Relaxed point defects in Ti7Sn3O20 (Cmmm)

Each is one defect in a periodic cell, named by the atoms that it adds and removes. Nearby atoms may have rearranged, and its site needn't be the most stable one. Unless it was free, the lattice is the bulk crystal's, which may come from another functional.

O in place of one Sn atom (O81Sn11Ti28, charge -6), loosely relaxed in r2SCAN:
120
Lattice="6.5727 -6.5723 0 -6.5727 -6.5723 0 0 0 -15.1533" pbc="T T T"
Ti 6.562 -6.577 -14.997
O 0 -11.737 -13.86
O 0.001 -1.414 -13.857
O 3.286 -8.561 -13.756
O -0.008 -7.882 -13.77
O -0.009 -5.269 -13.772
O 3.29 -4.591 -13.756
Ti 0.004 -9.93 -13.671
O -3.296 -8.557 -13.749
O -3.298 -4.594 -13.749
Ti 0.004 -3.223 -13.662
Ti -3.356 -6.575 -13.622
Ti 3.306 -6.575 -13.649
Sn -3.281 -9.862 -12.153
O -1.243 -9.822 -12.181
O 1.254 -9.798 -12.189
O -4.432 -6.576 -12.206
O -2.023 -6.574 -12.181
Sn -0.012 -6.573 -12.17
O 2.001 -6.573 -12.176
O 4.391 -6.58 -12.247
O 1.255 -3.361 -12.192
Sn -3.28 -3.289 -12.153
O -1.245 -3.335 -12.184
O 6.483 -6.537 -11.21
Ti 0.011 -9.734 -10.651
Ti -3.401 -6.574 -10.684
Ti 3.405 -6.574 -10.704
O -3.357 -8.555 -10.587
O 3.369 -8.545 -10.595
O -0.006 -7.811 -10.556
O -0.007 -5.341 -10.556
O -3.355 -4.592 -10.584
O 3.369 -4.603 -10.592
Ti 0.011 -3.406 -10.641
O 0.107 -1.854 -10.003
O 0.105 -11.259 -9.942
Ti 6.558 -6.564 -9.551
O -4.567 -6.572 -9.192
O 4.571 -6.574 -9.188
Ti 3.289 -9.85 -9.103
O -1.405 -9.578 -9.071
O -1.97 -6.574 -9.15
Ti 0.004 -6.571 -9.08
O 1.969 -6.573 -9.149
O 1.421 -3.618 -9.055
O -1.392 -3.548 -9.076
Ti 3.289 -3.292 -9.104
O 1.434 -9.508 -9.05
Sn 0.01 -9.869 -7.628
Sn -3.289 -6.573 -7.603
Sn 3.29 -6.573 -7.602
O -3.392 -4.525 -7.553
Sn 0.01 -3.282 -7.617
O -0.008 -11.872 -7.482
O -3.399 -8.62 -7.55
O 3.418 -8.616 -7.536
O -0.009 -7.798 -7.527
O -0.01 -5.349 -7.529
O 3.412 -4.529 -7.541
O -0.006 -1.278 -7.495
Ti 0 -0.007 -6.187
Ti -3.283 -9.859 -6.096
Ti -0.004 -6.578 -6.062
Ti -3.284 -3.287 -6.096
O -1.313 -9.814 -5.994
O 1.321 -9.819 -5.995
O -4.59 -6.575 -5.994
O -1.984 -6.574 -6.007
O 1.98 -6.574 -6.011
O 4.589 -6.575 -5.986
O -1.312 -3.335 -5.989
O 1.321 -3.331 -5.99
O 0.001 -11.813 -4.583
O -3.291 -8.539 -4.61
O 3.291 -8.54 -4.611
O 0 -7.89 -4.6
O 0 -5.258 -4.598
O -3.292 -4.611 -4.611
O 3.292 -4.609 -4.611
O 0.001 -1.338 -4.584
Ti -0.004 -9.893 -4.544
Ti -3.311 -6.574 -4.522
Ti 3.308 -6.574 -4.528
Ti -0.003 -3.262 -4.537
Sn -3.287 -3.29 -3.062
Sn 3.286 -3.289 -3.062
O -1.247 -9.848 -3.035
O 1.245 -9.847 -3.032
O -4.526 -6.576 -3.039
O -2.054 -6.575 -3.027
Sn -0.003 -6.575 -3.047
O 2.049 -6.575 -3.029
O 4.521 -6.576 -3.039
O -1.246 -3.302 -3.031
O 1.245 -3.303 -3.027
Sn -0.003 -0.004 -3.031
O -0.004 -11.822 -1.477
Ti 0.004 -9.892 -1.481
O -3.306 -8.55 -1.482
O 3.303 -8.552 -1.483
O -0.009 -7.891 -1.486
Ti 3.266 -6.575 -1.458
O -0.009 -5.259 -1.485
O -3.307 -4.599 -1.481
O 3.305 -4.598 -1.481
Ti 0.004 -3.26 -1.474
O -0.004 -1.329 -1.475
Ti -3.275 -6.574 -1.447
O -1.302 -9.823 -0.055
O 1.298 -9.823 -0.059
O -1.999 -6.575 -0.075
O 1.979 -6.575 -0.092
O -1.304 -3.325 -0.053
O 1.299 -3.326 -0.057
Ti -3.281 -9.86 -0.033
O -4.569 -6.575 -0.041
Ti -0.013 -6.576 -0.023
O 4.555 -6.576 -0.043
Ti -3.28 -3.288 -0.033

O in place of one Sn atom (O81Sn11Ti28, charge -1, atomic moments summing to 0.9 μB), loosely relaxed in r2SCAN:
120
Lattice="6.5727 -6.5723 0 -6.5727 -6.5723 0 0 0 -15.1533" pbc="T T T"
Ti -0.02 -0.024 -15
O -0.036 -11.698 -13.916
Ti -3.201 -6.533 -13.831
O 0.001 -1.366 -13.788
Ti -0.014 -9.895 -13.689
O -3.349 -8.52 -13.695
O 3.292 -8.55 -13.711
O -0.043 -7.859 -13.716
O -0.038 -5.252 -13.743
O -3.344 -4.607 -13.7
O 3.294 -4.58 -13.717
Ti -0.012 -3.204 -13.701
Ti 3.355 -6.525 -13.602
O 1.233 -9.838 -12.155
O 2.029 -6.574 -12.15
O 4.493 -6.56 -12.16
Sn -0.032 -6.527 -12.168
O -1.244 -9.858 -12.136
Sn 3.279 -9.861 -12.123
Sn -3.292 -9.845 -12.127
O -2.159 -6.576 -12.137
O -1.252 -3.313 -12.14
O 1.23 -3.315 -12.141
O -4.749 -6.441 -11.952
O -6.03 -6.069 -11.84
O 0.255 -11.953 -10.685
Ti -0.001 -9.707 -10.654
Ti 3.403 -6.583 -10.718
Ti -0.014 -3.286 -10.682
O -3.314 -8.533 -10.551
O -0.036 -7.863 -10.585
O 3.277 -4.607 -10.565
O 3.302 -8.546 -10.547
Ti -3.165 -6.573 -10.495
O -0.033 -5.292 -10.547
O -3.291 -4.611 -10.547
O -0.008 -1.466 -10.362
O -1.291 -9.952 -9.223
O 1.302 -9.878 -9.196
O 4.633 -6.55 -9.173
O -4.585 -6.613 -9.124
O -1.965 -6.572 -9.107
O 1.974 -6.581 -9.144
O -1.34 -3.375 -9.126
O 1.327 -3.383 -9.127
Ti -3.265 -3.301 -9.081
Ti 3.23 -3.339 -9.09
Ti 0.023 -0.203 -9.103
Ti 0.116 -6.531 -9.047
O 0.012 -11.941 -7.564
Sn -0.007 -9.901 -7.602
O -3.27 -8.64 -7.591
O 3.296 -8.628 -7.587
O -0.011 -7.84 -7.597
Sn 3.318 -6.584 -7.59
O 0.006 -5.362 -7.56
O -3.32 -4.54 -7.571
O 3.306 -4.54 -7.578
Sn -0.012 -3.321 -7.565
Sn -3.31 -6.59 -7.53
O 0.001 -1.283 -7.55
Ti -0.03 -13.096 -6.067
Ti 3.275 -9.864 -6.074
Ti 3.287 -3.289 -6.074
O -1.316 -9.874 -6.009
O 1.31 -9.863 -6.01
O -4.618 -6.596 -5.969
O -1.971 -6.59 -5.988
Ti 0.027 -6.619 -6.049
O 1.977 -6.598 -6.017
O 4.603 -6.587 -5.998
O -1.329 -3.313 -5.995
O 1.322 -3.306 -6.002
O -0.011 -11.844 -4.59
O -3.289 -8.553 -4.612
O 3.282 -8.549 -4.613
O -0.004 -7.899 -4.6
O 0.001 -5.279 -4.623
O -3.302 -4.615 -4.612
O 3.286 -4.619 -4.615
O -0.015 -1.336 -4.589
Ti -0.003 -9.867 -4.518
Ti -3.279 -6.579 -4.535
Ti 3.265 -6.579 -4.498
Ti -0.003 -3.27 -4.51
O -1.25 -9.852 -3.043
O 1.232 -9.85 -3.035
O -4.541 -6.578 -3.031
O -2.066 -6.57 -3.02
Sn -0.01 -6.562 -3.023
O 2.043 -6.574 -3.024
O 4.504 -6.58 -3.016
Sn -3.293 -3.292 -3.04
O -1.248 -3.311 -3.029
O 1.232 -3.31 -3.025
Sn 3.277 -3.298 -3.038
Sn -0.023 -0.023 -2.998
O -0.012 -11.81 -1.48
Ti -0.017 -9.908 -1.476
O -3.322 -8.541 -1.466
O 3.286 -8.548 -1.461
O -0.016 -7.872 -1.46
Ti -3.353 -6.531 -1.533
O -3.318 -4.603 -1.459
Ti -0.012 -3.268 -1.461
Ti 3.305 -6.541 -1.447
O -0.014 -5.255 -1.45
O 3.285 -4.599 -1.448
O -0.008 -1.329 -1.447
Ti -3.287 -9.801 -0.013
O -1.325 -9.785 -0.042
O 1.28 -9.791 -0.041
Ti 3.252 -9.787 -0.008
O -4.565 -6.568 -0.011
O -2.031 -6.565 -0.031
Ti 0.115 -6.585 -0.016
O 2.004 -6.575 -0.017
O 4.549 -6.582 -0.014
O -1.314 -3.304 -0.024
O 1.276 -3.312 -0.02

O in place of one Sn atom (O81Sn11Ti28, charge -3, atomic moments summing to 0.9 μB), loosely relaxed in r2SCAN:
120
Lattice="6.5727 -6.5723 0 -6.5727 -6.5723 0 0 0 -15.1533" pbc="T T T"
O -1.258 -3.29 -15.115
O 1.285 -3.338 -15.145
Ti -0.024 -13.045 -15.022
O 0.018 -11.735 -13.824
O -3.309 -8.515 -13.716
O 3.3 -8.511 -13.705
O 0.003 -7.881 -13.724
O 0.004 -5.31 -13.694
O -3.283 -4.553 -13.716
O 3.284 -4.556 -13.709
Ti -0.014 -3.49 -13.651
O 0.652 -1.366 -13.744
Ti -0.009 -9.885 -13.635
Ti -3.348 -6.521 -13.595
Ti 3.334 -6.524 -13.587
O -0.665 -1.264 -13.601
O -1.24 -9.833 -12.155
O 1.243 -9.831 -12.151
O -2.025 -6.561 -12.151
O -4.46 -6.513 -12.15
Sn -3.291 -9.822 -12.121
Sn 3.296 -9.828 -12.121
Sn -0.003 -6.633 -12.085
O 2.018 -6.563 -12.145
O 4.448 -6.495 -12.141
O -1.236 -3.387 -12.128
O 1.239 -3.369 -12.125
Ti -3.373 -6.554 -10.666
Ti 3.367 -6.55 -10.657
Ti 0.014 -9.963 -10.612
Ti 0.011 -3.237 -10.621
O 0.001 -11.762 -10.456
O -3.312 -8.528 -10.549
O 3.316 -8.53 -10.55
O -0.001 -7.916 -10.516
O 0.001 -5.284 -10.533
O -3.311 -4.58 -10.549
O 3.305 -4.575 -10.548
O -0.005 -1.415 -10.465
Ti -0.002 -0.026 -9.286
O -4.596 -6.568 -9.151
Ti -3.284 -9.857 -9.081
O -1.336 -9.829 -9.132
O 1.334 -9.826 -9.132
O -1.969 -6.565 -9.144
Ti -0.003 -6.575 -9.113
O 1.964 -6.566 -9.142
O 4.591 -6.565 -9.146
Ti -3.276 -3.285 -9.08
O -1.335 -3.335 -9.126
O 1.332 -3.332 -9.127
O -0.002 -11.899 -7.565
Sn -0.003 -9.866 -7.571
O -3.297 -8.617 -7.561
O 3.294 -8.618 -7.559
Sn -3.271 -6.569 -7.578
Sn 3.266 -6.571 -7.573
O -0.003 -5.331 -7.553
O -3.303 -4.517 -7.56
O 3.297 -4.519 -7.562
Sn -0.001 -3.281 -7.566
O -0.003 -1.246 -7.568
O -0.004 -7.82 -7.548
Ti -6.564 -6.563 -6.153
Ti -3.283 -9.854 -6.072
Ti 0.011 -6.576 -6.082
Ti -3.274 -3.281 -6.066
O -1.324 -9.852 -5.982
O 1.314 -9.852 -5.982
O -4.6 -6.563 -5.999
O -1.976 -6.564 -5.982
O 1.965 -6.561 -5.985
O 4.59 -6.561 -5.992
O -1.325 -3.28 -5.985
O 1.319 -3.281 -5.982
O -0.002 -11.824 -4.581
O -3.291 -8.526 -4.603
O 3.284 -8.526 -4.6
O -0.003 -7.889 -4.593
O -0.002 -5.231 -4.616
O -3.29 -4.587 -4.59
O 3.287 -4.583 -4.589
O 0.002 -1.32 -4.594
Ti 0.014 -9.876 -4.519
Ti -3.289 -6.554 -4.501
Ti 3.32 -6.549 -4.493
Ti 0.01 -3.255 -4.503
Sn 0.001 -6.532 -3.054
O 1.237 -9.855 -3.002
Sn -3.295 -9.821 -3.029
O -1.244 -9.849 -3.002
Sn 3.29 -9.826 -3.03
O -4.52 -6.553 -3.005
O -2.045 -6.555 -3.025
O 4.522 -6.552 -3.013
O 2.045 -6.547 -3.016
O -1.236 -3.27 -2.999
O 1.236 -3.273 -3.002
Sn 0.002 -0.022 -3.012
Ti -0.031 -9.901 -1.476
O -0.002 -7.881 -1.483
O 3.278 -4.554 -1.453
O -0.01 -11.821 -1.438
O -3.304 -8.517 -1.442
O 3.308 -8.513 -1.445
Ti -3.273 -6.538 -1.421
Ti 3.236 -6.532 -1.414
O -0.009 -5.248 -1.447
O -3.254 -4.548 -1.442
Ti -0.013 -3.247 -1.441
O 0 -1.308 -1.41
Ti -0.025 -6.661 -0.054
Ti -3.286 -9.832 -0.003
O -1.295 -9.812 -0.022
O 1.298 -9.805 -0.031
Ti 3.22 -9.811 -0.002
O -1.976 -6.561 -0.022
O 1.974 -6.554 -0.022
O -4.53 -6.462 -0.043
O 4.529 -6.472 -0.035

O in place of one Sn atom (O81Sn11Ti28, charge -5, atomic moments summing to 0.9 μB), loosely relaxed in r2SCAN:
120
Lattice="6.5727 -6.5723 0 -6.5727 -6.5723 0 0 0 -15.1533" pbc="T T T"
Ti 6.567 -6.576 -14.985
O -0.001 -11.739 -13.844
O -0.004 -7.878 -13.765
O -0.004 -5.269 -13.768
O -0.001 -1.412 -13.842
Ti 0.005 -9.925 -13.68
O -3.299 -8.556 -13.743
O 3.293 -8.557 -13.746
O -3.302 -4.596 -13.743
O 3.297 -4.595 -13.745
Ti 0.004 -3.227 -13.673
Ti -3.351 -6.576 -13.623
Ti 3.334 -6.576 -13.633
O -1.248 -9.807 -12.181
O 1.248 -9.795 -12.185
O -4.422 -6.581 -12.195
O -2.017 -6.572 -12.17
Sn -0.002 -6.57 -12.167
O 2.011 -6.572 -12.17
O 4.413 -6.582 -12.209
O 1.248 -3.355 -12.184
O -1.25 -3.345 -12.181
Sn -3.288 -3.289 -12.15
Sn 3.285 -3.291 -12.15
O -0.019 -13.114 -11.155
Ti -0.004 -9.767 -10.661
Ti -3.377 -6.575 -10.686
Ti 3.384 -6.575 -10.696
Ti -0.005 -3.368 -10.654
O -3.343 -8.552 -10.581
O 3.345 -8.547 -10.583
O 0.002 -7.83 -10.558
O 0.001 -5.315 -10.555
O -3.346 -4.598 -10.578
O 3.347 -4.602 -10.581
O 0.037 -11.397 -10.122
O 0.03 -1.73 -10.149
Ti -6.569 -6.568 -9.35
O -4.568 -6.576 -9.168
O -1.963 -6.574 -9.154
O 1.965 -6.574 -9.151
O 4.576 -6.574 -9.172
Ti 3.282 -9.857 -9.1
O -1.382 -9.647 -9.096
O 1.39 -9.628 -9.084
Ti 0.006 -6.569 -9.093
O -1.378 -3.491 -9.097
O 1.385 -3.506 -9.088
Ti 3.284 -3.288 -9.1
Sn -0.001 -9.865 -7.609
O -3.358 -8.621 -7.554
O 3.369 -8.619 -7.55
Sn -3.27 -6.573 -7.594
Sn 3.28 -6.573 -7.597
O -3.357 -4.526 -7.556
O 3.366 -4.527 -7.553
Sn -0.001 -3.283 -7.606
O -0.001 -1.256 -7.55
O -0.001 -11.891 -7.546
O -0.004 -7.802 -7.541
O -0.003 -5.344 -7.543
Ti 0.004 -0.004 -6.169
Ti 3.284 -9.859 -6.091
Ti 0.002 -6.577 -6.066
Ti 3.283 -3.287 -6.091
O -1.314 -9.836 -5.997
O 1.317 -9.836 -5.999
O -4.595 -6.574 -6.002
O -1.976 -6.573 -6.001
O 1.979 -6.574 -6.006
O 4.597 -6.574 -5.998
O -1.314 -3.312 -5.996
O 1.317 -3.311 -5.999
O 0.001 -11.819 -4.598
O -3.29 -8.539 -4.614
O 3.289 -8.539 -4.613
O 0.002 -7.892 -4.607
O 0.002 -5.254 -4.605
O -3.29 -4.609 -4.614
O 3.289 -4.609 -4.614
O 0.001 -1.329 -4.6
Ti -0.004 -9.888 -4.53
Ti -3.307 -6.573 -4.511
Ti 3.309 -6.573 -4.515
Ti -0.004 -3.266 -4.528
Sn -3.287 -3.289 -3.06
Sn 3.286 -3.289 -3.06
O -1.246 -9.852 -3.036
O 1.245 -9.852 -3.033
O -4.526 -6.575 -3.039
O -2.053 -6.575 -3.028
Sn -0.001 -6.574 -3.048
O 2.051 -6.575 -3.027
O 4.524 -6.575 -3.04
O -1.246 -3.296 -3.035
O 1.245 -3.297 -3.032
Sn -0.001 -0.004 -3.027
O -0.002 -11.821 -1.474
Ti 0.006 -9.895 -1.479
O -3.304 -8.552 -1.478
O 3.302 -8.553 -1.477
O -0.003 -7.891 -1.486
O -0.003 -5.257 -1.485
O -3.306 -4.597 -1.477
O 3.303 -4.597 -1.477
Ti 0.005 -3.257 -1.475
O -0.002 -1.329 -1.472
Ti -3.272 -6.574 -1.438
Ti 3.264 -6.574 -1.444
O -1.301 -9.823 -0.051
O 1.296 -9.824 -0.052
O -1.997 -6.575 -0.071
O 1.99 -6.575 -0.075
O -1.303 -3.326 -0.05
O 1.298 -3.326 -0.051
Ti -3.279 -9.86 -0.026
O -4.566 -6.576 -0.033
Ti -0.007 -6.577 -0.017
O 4.561 -6.576 -0.034
Ti -3.277 -3.288 -0.026

Ti in place of one O atom (O79Sn12Ti29, charge +2), loosely relaxed in r2SCAN:
120
Lattice="6.5727 -6.5723 0 -6.5727 -6.5723 0 0 0 -15.1533" pbc="T T T"
Ti -0.043 -6.562 -15.15
Ti 3.282 -3.287 -15.151
O -1.285 -9.855 -15.144
O 1.273 -9.872 -15.142
Ti 3.282 -9.859 -15.143
O 2.033 -6.558 -15.132
Ti 6.556 -6.565 -15.141
O -1.274 -3.278 -15.14
O 1.286 -3.286 -15.137
Ti -3.362 -6.564 -13.766
O 0.001 -11.837 -13.682
Ti -0.041 -9.872 -13.72
O -3.297 -8.531 -13.697
O 3.29 -8.53 -13.716
O 0.034 -7.9 -13.726
Ti 3.35 -6.546 -13.724
O 0.026 -5.256 -13.716
O -3.274 -4.589 -13.711
O 3.316 -4.583 -13.687
Ti 0.031 -3.28 -13.698
O 0.038 -1.311 -13.683
O -1.943 -6.578 -12.24
Sn 0.104 -6.598 -12.162
O 2.108 -6.562 -12.157
O 1.234 -9.871 -12.143
Sn -3.301 -9.814 -12.115
O -1.252 -9.809 -12.102
Sn 3.267 -9.836 -12.144
Sn -6.485 -6.587 -12.098
O 4.596 -6.606 -12.104
O -4.438 -6.517 -12.135
O -1.263 -3.272 -12.142
O 1.229 -3.29 -12.12
Ti -2.961 -6.409 -10.776
Ti 0.052 -9.798 -10.679
Ti 3.296 -6.594 -10.691
Ti -0.089 -3.402 -10.677
O 3.253 -8.532 -10.567
O 0.064 -7.893 -10.562
O -0.004 -5.275 -10.606
O 3.32 -4.591 -10.595
O 0.078 -11.832 -10.529
O -3.452 -8.397 -10.489
O -3.279 -4.589 -10.537
O 0.197 -1.335 -10.46
O -1.877 -6.551 -9.239
O 1.977 -6.512 -9.169
O -1.34 -3.237 -9.162
O -1.292 -9.868 -9.139
O 1.321 -9.872 -9.136
Ti -4.819 -8.163 -9.141
O 4.537 -6.642 -9.13
O 1.255 -3.458 -9.097
Ti 3.258 -9.756 -9.044
Ti 0.048 -6.595 -9.04
Ti 6.367 -6.381 -9.043
Ti 3.417 -3.552 -8.998
Sn -3.381 -6.422 -7.659
O 0.229 -1.276 -7.686
O -3.455 -8.705 -7.638
O 3.226 -8.602 -7.551
O 0.042 -7.811 -7.578
O -0.052 -5.358 -7.556
O -3.214 -4.422 -7.557
O -0.007 -11.889 -7.518
Sn 0.017 -9.84 -7.546
Sn 3.209 -6.61 -7.524
O 3.372 -4.613 -7.48
Sn -0.139 -3.344 -7.512
O -2.035 -6.608 -6.089
O 1.301 -9.874 -5.961
Ti 3.249 -9.85 -5.982
O -1.34 -9.802 -6.001
O 4.609 -6.658 -6.001
Ti -0.046 -6.579 -6.029
O 1.275 -3.322 -5.993
Ti 3.233 -3.237 -6.046
Ti -0.009 -0.013 -5.981
O 1.926 -6.566 -5.945
O -4.637 -6.54 -5.914
O -1.355 -3.22 -5.935
O -0.057 -11.837 -4.602
O -3.309 -8.547 -4.575
O 3.255 -8.527 -4.564
O -0.047 -7.891 -4.585
Ti -3.3 -6.583 -4.572
O -0.068 -5.26 -4.602
O -3.267 -4.603 -4.584
O 3.292 -4.606 -4.601
O 0.011 -1.327 -4.569
Ti -0.067 -9.843 -4.514
Ti 3.305 -6.552 -4.504
Ti 0.009 -3.29 -4.476
Sn -0.002 -13.139 -2.995
O -1.246 -9.863 -2.993
O 1.223 -9.871 -3.013
Sn 3.275 -9.859 -3.004
O -4.529 -6.558 -3.013
O -2.049 -6.58 -3.006
Sn -0.004 -6.567 -3.013
O 2.04 -6.556 -3.001
O 4.521 -6.573 -2.995
O -1.245 -3.28 -2.982
O 1.232 -3.309 -2.999
Sn 3.28 -3.305 -3.01
Ti 0.032 -9.85 -1.489
Ti -3.269 -6.575 -1.544
Ti 3.239 -6.58 -1.482
Ti -0.024 -3.28 -1.463
O -0.001 -11.826 -1.42
O -3.297 -8.546 -1.433
O 3.273 -8.54 -1.428
O 0.017 -7.889 -1.436
O 0.006 -5.257 -1.431
O -3.288 -4.6 -1.428
O 3.287 -4.603 -1.42
O 0.011 -1.318 -1.421
O -4.577 -6.564 -0.014
O -2.003 -6.573 -0.012
O 4.59 -6.572 -0.003

Ti in place of one O atom (O79Sn12Ti29, charge +4), loosely relaxed in r2SCAN:
120
Lattice="6.5727 -6.5723 0 -6.5727 -6.5723 0 0 0 -15.1533" pbc="T T T"
Ti -3.277 -9.856 -15.15
O -1.286 -9.848 -15.152
O 1.274 -9.866 -15.142
O 2.039 -6.554 -15.125
Ti 6.559 -6.567 -15.146
Ti -3.286 -3.286 -15.143
O -1.265 -3.267 -15.134
O 1.291 -3.276 -15.14
Ti -3.37 -6.569 -13.767
O -0.003 -11.819 -13.688
Ti -0.054 -9.864 -13.737
O -3.303 -8.534 -13.685
O 3.29 -8.53 -13.71
O 0.032 -7.901 -13.737
Ti 3.362 -6.552 -13.75
O 0.023 -5.244 -13.702
O -3.273 -4.595 -13.707
O 3.315 -4.588 -13.681
Ti 0.064 -3.267 -13.729
O 0.041 -1.296 -13.668
O -1.955 -6.594 -12.221
Sn 0.081 -6.615 -12.178
O 2.088 -6.561 -12.162
O 1.239 -9.88 -12.141
O -1.256 -9.803 -12.089
Sn 3.267 -9.842 -12.15
O 4.591 -6.616 -12.065
Sn -6.491 -6.545 -12.115
O -4.444 -6.528 -12.106
O -1.265 -3.253 -12.136
O 1.215 -3.268 -12.082
Sn 3.26 -3.26 -12.117
Ti -2.979 -6.43 -10.768
Ti 0.068 -9.782 -10.708
Ti 3.235 -6.638 -10.727
Ti -0.143 -3.491 -10.715
O 3.262 -8.54 -10.554
O 0.056 -7.895 -10.563
O -0.021 -5.298 -10.603
O 3.324 -4.599 -10.578
O 0.028 -11.822 -10.513
O -3.254 -4.597 -10.541
O -3.465 -8.46 -10.436
O 0.297 -1.202 -10.377
Ti -4.883 -8.236 -9.213
O -1.89 -6.578 -9.23
O 1.962 -6.528 -9.167
O -1.293 -3.227 -9.178
O -1.245 -9.911 -9.113
O 1.333 -9.876 -9.139
O 4.49 -6.555 -9.096
O 1.33 -3.457 -9.105
Ti 3.245 -9.806 -9.036
Ti 0.034 -6.627 -9.015
Ti 6.236 -6.303 -9.022
Ti 3.545 -3.658 -8.98
O 0.27 -1.234 -7.79
O -3.448 -8.755 -7.724
Sn -3.382 -6.478 -7.667
O 3.247 -8.627 -7.568
O 0.052 -7.81 -7.569
O -0.045 -5.356 -7.568
O -3.212 -4.458 -7.569
O -0.002 -11.88 -7.518
Sn 0.067 -9.826 -7.518
Sn 3.141 -6.642 -7.492
O 3.374 -4.635 -7.466
Sn -0.121 -3.341 -7.517
O -2.045 -6.626 -6.098
Ti 3.268 -9.862 -5.984
Ti -3.331 -9.802 -6.007
O -1.334 -9.795 -6.016
O 4.603 -6.662 -6.021
Ti -0.065 -6.543 -6.011
O 1.278 -3.289 -6.008
O -1.344 -3.204 -5.953
Ti -0.001 -13.133 -5.946
O 1.329 -9.872 -5.944
O -4.636 -6.558 -5.937
O 1.898 -6.569 -5.919
O -0.058 -11.831 -4.61
O -3.307 -8.55 -4.583
O 3.271 -8.53 -4.572
O -0.063 -7.878 -4.585
Ti -3.294 -6.566 -4.57
O -0.082 -5.247 -4.602
O -3.252 -4.606 -4.588
O 3.291 -4.595 -4.622
O 0.004 -1.314 -4.565
Ti -0.073 -9.804 -4.5
Ti 3.331 -6.569 -4.498
Ti 0.011 -3.272 -4.475
Sn -0.003 -13.125 -2.987
O -1.246 -9.862 -2.999
O 1.224 -9.862 -3.023
Sn 3.276 -9.855 -3.003
O -4.53 -6.555 -3.025
O -2.054 -6.581 -3.011
Sn -0.004 -6.558 -3.008
O 2.042 -6.551 -3.011
O 4.52 -6.56 -3.001
O -1.242 -3.27 -2.988
O 1.233 -3.302 -3.01
Sn 3.282 -3.307 -3.003
Ti 0.05 -9.839 -1.488
Ti -3.278 -6.574 -1.549
Ti 3.215 -6.579 -1.484
Ti -0.035 -3.272 -1.476
O 0.004 -11.815 -1.417
O -3.297 -8.543 -1.432
O 3.274 -8.538 -1.429
O 0.018 -7.876 -1.432
O 0.004 -5.245 -1.432
O -3.284 -4.598 -1.43
O 3.283 -4.602 -1.417
O 0.012 -1.31 -1.422
O -4.578 -6.565 -0.01
O -2.006 -6.571 -0.004
O 4.593 -6.573 -0.006
Ti -0.068 -6.545 0.001

Ti in place of one O atom (O79Sn12Ti29, charge +6), loosely relaxed in r2SCAN:
120
Lattice="6.5727 -6.5723 0 -6.5727 -6.5723 0 0 0 -15.1533" pbc="T T T"
O 0.3 -1.181 -13.896
O -3.5 -8.496 -13.837
O 0.049 -11.795 -13.7
O 3.255 -8.545 -13.709
O -0.009 -7.854 -13.704
O -0.139 -5.31 -13.695
O -3.266 -4.581 -13.693
O 3.33 -4.612 -13.657
Ti 0.045 -9.78 -13.572
Ti -0.205 -3.469 -13.579
Ti 3.258 -6.656 -13.546
Ti -3.016 -6.452 -13.452
O -1.273 -9.786 -12.196
O 4.584 -6.626 -12.209
O -4.443 -6.528 -12.187
O 1.177 -3.297 -12.219
O 1.223 -9.831 -12.144
Sn 3.244 -9.829 -12.072
Sn -6.49 -6.556 -12.118
Sn 0.073 -6.584 -12.055
O 2.076 -6.544 -12.137
O -1.29 -3.216 -12.142
Sn 3.224 -3.247 -12.116
O -1.951 -6.609 -12.044
O 0.001 -11.809 -10.57
Ti -0.058 -9.851 -10.572
O -3.33 -8.521 -10.562
Ti 3.356 -6.541 -10.565
O 0.021 -5.222 -10.551
O -3.286 -4.599 -10.553
O 3.307 -4.586 -10.575
Ti 0.047 -3.264 -10.571
O 0.058 -1.296 -10.579
O 3.279 -8.499 -10.542
O 0.034 -7.898 -10.523
Ti -3.336 -6.546 -10.521
O 1.317 -9.865 -9.178
O -1.318 -9.845 -9.15
O -1.954 -6.569 -9.179
O 1.992 -6.534 -9.184
O -1.314 -3.25 -9.19
O 1.314 -3.269 -9.152
Ti 0.001 -13.13 -9.077
Ti -3.288 -9.847 -9.079
Ti 3.278 -9.84 -9.08
O 4.621 -6.554 -9.15
O -4.594 -6.55 -9.13
Ti 0.025 -6.549 -9.079
O 0.004 -11.896 -7.58
Sn 0.032 -9.839 -7.579
O -3.277 -8.611 -7.58
O 3.276 -8.606 -7.58
O 0.032 -7.788 -7.58
Sn -3.229 -6.561 -7.579
Sn 3.269 -6.561 -7.58
O 0.001 -5.32 -7.581
O -3.257 -4.507 -7.579
O 3.284 -4.51 -7.579
Sn -0.039 -3.273 -7.582
O 0 -1.22 -7.58
Ti 0.003 -13.128 -6.085
Ti 3.269 -9.844 -6.077
Ti 0.03 -6.553 -6.08
Ti 3.281 -3.28 -6.081
O 1.316 -9.865 -5.979
O -1.319 -9.845 -6.009
O -1.954 -6.569 -5.981
O 4.62 -6.553 -6.01
O -4.594 -6.549 -6.027
O 1.992 -6.536 -5.976
O -1.314 -3.251 -5.973
O 1.314 -3.269 -6.009
O -0.001 -11.809 -4.591
Ti -0.072 -9.851 -4.58
O -3.328 -8.52 -4.595
O 3.28 -8.5 -4.616
O 0.032 -7.898 -4.636
Ti -3.331 -6.551 -4.64
Ti 3.362 -6.546 -4.592
O 0.02 -5.222 -4.608
O -3.286 -4.599 -4.606
O 3.306 -4.588 -4.587
Ti 0.039 -3.266 -4.596
O 0.055 -1.297 -4.582
Sn 3.24 -9.831 -3.086
O -1.951 -6.607 -3.111
Sn 0.074 -6.582 -3.104
O -1.275 -9.785 -2.963
O 1.219 -9.831 -3.015
Sn -6.49 -6.556 -3.045
O 4.583 -6.626 -2.95
O -4.442 -6.529 -2.971
O 2.077 -6.547 -3.023
Sn 3.221 -3.25 -3.047
O -1.292 -3.218 -3.018
O 1.175 -3.294 -2.942
Ti -3.016 -6.451 -1.705
Ti 0.05 -9.781 -1.581
Ti 3.254 -6.656 -1.611
Ti -0.203 -3.466 -1.585
O 0.048 -11.798 -1.46
O -0.01 -7.853 -1.454
O -0.132 -5.308 -1.463
O -3.269 -4.581 -1.464
O 3.328 -4.611 -1.502
O 3.255 -8.545 -1.449
O -3.499 -8.497 -1.322
O 0.3 -1.181 -1.264
O -1.217 -9.887 -0.003
O 1.303 -9.83 -0.005
Ti 3.18 -9.849 -0.002
O -2.255 -6.584 -0.002
Ti 0.157 -6.632 -0.002
O 1.967 -6.533 -0.003
O 4.458 -6.516 -0.003
Ti 6.197 -6.268 -0.002
Ti 3.597 -3.619 -0.002
O 1.298 -3.452 -0.001
O -1.268 -3.208 -0.004
Ti 1.648 -1.746 0
